Relaxed point defects in PdBa2I2 (P-3m1)

Each is one defect in a periodic cell, named by the atoms that it adds and removes. Nearby atoms may have rearranged, and its site needn't be the most stable one. Unless it was free, the lattice is the bulk crystal's, which may come from another functional.

One I vacancy (Ba24I23Pd12, net moment 1 μB), relaxed in r2SCAN+rVV10:
59
Lattice="0 0 10.8749 14.3773 8.3007 10.8749 -14.3773 8.3007 10.8749" pbc="T T T"
I -2.357 1.368 3.801
I 0.064 2.73 7.082
I 4.728 2.73 7.082
I -4.778 2.762 7.08
Ba 0.032 5.527 9.045
Ba 4.76 5.527 9.045
Ba -9.575 5.565 9.045
Ba -4.782 5.528 9.058
Ba 9.575 5.528 9.058
Ba 2.396 1.383 9.187
Pd -7.174 4.144 10.869
Pd -2.342 4.119 10.884
Pd 7.134 4.119 10.884
Pd 2.396 4.165 10.924
Pd -9.572 8.293 10.924
Pd -4.779 8.292 10.869
Pd 9.572 8.292 10.869
Pd 14.364 8.293 10.924
Ba -0.015 2.775 12.658
Ba 4.807 2.775 12.658
Ba -7.168 6.905 12.68
Ba -2.365 6.913 12.689
Ba 2.396 6.941 12.68
Ba 7.157 6.913 12.689
Ba 11.96 6.905 12.68
I -4.763 5.517 14.65
I 0.033 5.508 14.676
I 4.759 5.508 14.676
I 9.556 5.517 14.65
I -9.591 5.575 14.676
I -7.228 9.669 14.676
I -2.396 9.684 14.662
I 2.396 9.718 14.65
I 7.189 9.684 14.662
I -7.156 6.899 17.931
I 11.949 6.899 17.931
I 2.396 6.955 17.931
I -2.385 6.907 17.955
I 7.177 6.907 17.955
I -11.981 6.991 17.957
I -4.807 11.063 17.955
I 0.003 11.083 17.955
I 4.789 11.083 17.955
Ba -7.21 9.66 19.92
Ba -2.396 9.684 19.918
Ba 2.396 9.696 19.933
Ba 7.189 9.684 19.918
Ba 12.003 9.66 19.92
Ba -0.01 13.866 19.92
Pd 0.001 8.317 21.744
Pd 4.791 8.317 21.744
Pd -2.411 12.444 21.744
Pd 2.396 12.514 21.759
Ba 2.396 15.201 23.532
Ba -4.812 11.043 23.564
Ba 9.605 11.043 23.564
Ba -0.012 11.097 23.564
Ba 4.804 11.097 23.564
I 0.006 13.876 25.55
